Relaxed structures: Fm-3m KH(110) on C2/m Sb2AsS2(20-1)

4 cells of KH(110) on 2 of Sb2AsS2(20-1), with [1-10] along [010]; the film is strained by +1.7% and −0.8% in the plane and +0.2% along its normal. The learned potential PET-MAD placed the film on the substrate, for up to three pairs of terminations. DFT then relaxed up to 6 Å on each side of the interface, with the rest of the substrate held and the rest of the film rigid, and the same atoms of each slab alone.

The interface (20 As, 40 H, 40 K, 40 S and 40 Sb atoms), relaxed in r2SCAN+rVV10:
180
Lattice="3.9435 0 0 0 22.8737 0 0 0 60.48" pbc="T T F"
Sb 1.966 3.237 7.914
Sb 3.937 14.673 7.914
S 0 0.344 8.093
As 3.937 5.046 8.112
Sb 0.001 9.792 8.109
S 1.972 11.781 8.093
As 1.966 16.483 8.112
Sb 1.973 21.229 8.109
S 1.972 7.943 8.351
S 0 19.38 8.351
S 1.973 2.508 10.266
S 0.001 13.945 10.266
Sb 0 0.656 10.505
As 3.938 5.412 10.507
S 0.003 10.097 10.53
Sb 1.972 12.093 10.505
As 1.966 16.848 10.507
S 1.975 21.534 10.53
Sb 1.966 7.231 10.733
Sb 3.938 18.668 10.733
Sb 0 3.336 13.286
Sb 1.972 14.772 13.286
S 1.972 0.44 13.526
As 1.972 5.158 13.537
Sb 1.972 9.87 13.543
S 0 11.877 13.526
As 0 16.595 13.537
Sb 0 21.307 13.543
S 0 8.025 13.803
S 1.972 19.462 13.803
S 0 2.624 15.686
S 1.972 14.061 15.686
Sb 1.972 0.779 15.946
Sb 0 12.216 15.946
As 1.972 5.491 15.952
S 1.972 10.209 15.963
As 0 16.928 15.952
S 0 21.646 15.963
Sb 0 7.313 16.203
Sb 1.972 18.75 16.203
Sb 1.972 3.448 18.721
Sb 0 14.885 18.721
S 0 0.552 18.96
As 0 5.27 18.971
Sb 0 9.982 18.978
S 1.972 11.989 18.96
As 1.972 16.707 18.971
Sb 1.972 21.419 18.978
S 1.972 8.138 19.238
S 0 19.574 19.238
S 1.972 2.736 21.12
S 0 14.173 21.12
Sb 0 0.891 21.38
As 0 5.604 21.387
S 0 10.322 21.398
Sb 1.972 12.328 21.38
As 1.972 17.041 21.387
S 1.972 21.759 21.398
Sb 1.972 7.426 21.637
Sb 0 18.863 21.637
Sb 0 3.561 24.155
Sb 1.972 14.998 24.155
S 1.972 0.665 24.395
As 1.972 5.383 24.406
Sb 1.972 10.095 24.412
S 0 12.102 24.395
As 0 16.82 24.406
Sb 0 21.532 24.412
S 0 8.25 24.672
S 1.972 19.687 24.672
S 0 2.849 26.555
S 1.972 14.286 26.555
Sb 1.972 1.004 26.814
As 1.972 5.716 26.821
S 1.972 10.434 26.832
Sb 0 12.441 26.814
As 0 17.153 26.821
S 0 21.871 26.832
Sb 0 7.539 27.072
Sb 1.972 18.975 27.072
Sb 1.901 3.74 29.528
Sb 0.06 15.173 29.527
S 0.06 0.676 29.703
S 1.903 12.116 29.702
Sb 3.857 9.938 29.795
Sb 2.046 21.372 29.808
As 3.86 5.559 29.901
As 2.044 16.99 29.916
S 1.903 8.241 30.106
S 0.059 19.674 30.118
S 2.021 2.89 31.885
S 3.886 14.316 31.876
Sb 0.139 1.024 32.063
Sb 1.831 12.454 32.064
S 3.846 10.479 32.22
S 2.054 21.917 32.233
As 3.808 5.589 32.337
As 2.096 17.011 32.355
Sb 1.827 7.334 32.824
Sb 0.133 18.763 32.832
H 1.677 6.459 34.531
H 0.276 17.907 34.554
K 1.073 3.721 34.74
K 0.766 15.164 34.744
K 1.539 10.192 34.77
K 0.354 21.631 34.761
H 0.925 1.194 35.236
H 0.922 12.627 35.231
H 2.989 4.071 36.745
K 3.183 6.84 36.686
H 3.216 9.614 36.725
H 2.797 15.511 36.74
K 2.603 18.281 36.657
H 2.597 21.058 36.716
K 2.862 1.196 36.929
K 2.931 12.643 36.93
K 0.973 4.007 38.743
H 1.079 6.854 38.668
K 1.049 9.713 38.739
K 0.875 15.455 38.741
H 0.769 18.293 38.659
K 0.806 21.145 38.734
H 0.905 1.14 38.858
H 0.944 12.58 38.857
K 2.897 1.139 40.746
H 2.897 3.998 40.746
K 2.897 6.857 40.746
H 2.897 9.716 40.746
K 2.897 12.576 40.746
H 2.897 15.435 40.746
K 2.897 18.294 40.746
H 2.897 21.153 40.746
H 0.925 1.139 42.738
K 0.925 3.998 42.738
H 0.925 6.857 42.738
K 0.925 9.716 42.738
H 0.925 12.576 42.738
K 0.925 15.435 42.738
H 0.925 18.294 42.738
K 0.925 21.153 42.738
K 2.897 1.139 44.731
H 2.897 3.998 44.731
K 2.897 6.857 44.731
H 2.897 9.716 44.731
K 2.897 12.576 44.731
H 2.897 15.435 44.731
K 2.897 18.294 44.731
H 2.897 21.153 44.731
H 0.925 1.139 46.723
K 0.925 3.998 46.723
H 0.925 6.857 46.723
K 0.925 9.716 46.723
H 0.925 12.576 46.723
K 0.925 15.435 46.723
H 0.925 18.294 46.723
K 0.925 21.153 46.723
K 2.894 1.14 48.694
H 2.898 3.999 48.65
K 2.894 6.858 48.694
H 2.898 9.717 48.65
K 2.894 12.576 48.694
H 2.898 15.436 48.65
K 2.894 18.295 48.694
H 2.898 21.154 48.65
H 0.921 1.141 50.742
K 0.931 4.001 50.684
H 0.921 6.859 50.742
K 0.931 9.719 50.684
H 0.921 12.578 50.742
K 0.931 15.438 50.684
H 0.921 18.296 50.742
K 0.931 21.156 50.684
H 2.898 4.002 52.502
H 2.898 9.721 52.502
H 2.898 15.439 52.502
H 2.898 21.158 52.502
K 2.897 1.141 52.6
K 2.897 6.859 52.6
K 2.897 12.577 52.6
K 2.897 18.296 52.6

The strained slab of Fm-3m KH(110) alone (40 H and 40 K atoms), relaxed in r2SCAN+rVV10:
80
Lattice="3.9435 0 0 0 22.8737 0 0 0 32" pbc="T T F"
K 0.922 3.993 7.134
K 0.913 9.708 7.137
K 0.923 15.429 7.134
K 0.92 21.147 7.138
H 0.922 1.134 7.236
H 0.918 6.85 7.233
H 0.924 12.562 7.232
H 0.915 18.285 7.237
H 2.889 3.99 8.994
H 2.884 9.707 8.998
H 2.889 15.426 8.99
H 2.884 21.145 8.993
K 2.898 1.135 9.053
K 2.895 6.852 9.054
K 2.9 12.568 9.05
K 2.892 18.288 9.053
K 0.918 3.995 11.039
K 0.916 9.712 11.042
K 0.926 15.429 11.039
K 0.924 21.147 11.042
H 0.922 1.129 11.086
H 0.918 6.849 11.087
H 0.924 12.572 11.085
H 0.915 18.288 11.085
K 2.893 1.135 13.012
H 2.893 3.995 13.012
K 2.893 6.854 13.012
H 2.893 9.713 13.012
K 2.893 12.572 13.012
H 2.893 15.431 13.012
K 2.893 18.291 13.012
H 2.893 21.15 13.012
H 0.921 1.135 15.005
K 0.921 3.995 15.005
H 0.921 6.854 15.005
K 0.921 9.713 15.005
H 0.921 12.572 15.005
K 0.921 15.431 15.005
H 0.921 18.291 15.005
K 0.921 21.15 15.005
K 2.893 1.135 16.997
H 2.893 3.995 16.997
K 2.893 6.854 16.997
H 2.893 9.713 16.997
K 2.893 12.572 16.997
H 2.893 15.431 16.997
K 2.893 18.291 16.997
H 2.893 21.15 16.997
H 0.921 1.135 18.99
K 0.921 3.995 18.99
H 0.921 6.854 18.99
K 0.921 9.713 18.99
H 0.921 12.572 18.99
K 0.921 15.431 18.99
H 0.921 18.291 18.99
K 0.921 21.15 18.99
H 2.894 3.996 20.916
H 2.894 9.714 20.916
H 2.894 15.432 20.916
H 2.894 21.151 20.916
K 2.89 1.136 20.96
K 2.89 6.855 20.96
K 2.89 12.573 20.96
K 2.89 18.291 20.96
H 0.917 1.137 23.008
K 0.927 3.998 22.951
H 0.917 6.856 23.008
K 0.927 9.716 22.951
H 0.917 12.574 23.008
K 0.927 15.434 22.951
H 0.917 18.293 23.008
K 0.927 21.153 22.951
H 2.895 3.999 24.768
H 2.895 9.717 24.768
H 2.895 15.436 24.768
H 2.895 21.154 24.768
K 2.894 1.137 24.866
K 2.894 6.856 24.866
K 2.894 12.574 24.866
K 2.894 18.292 24.866
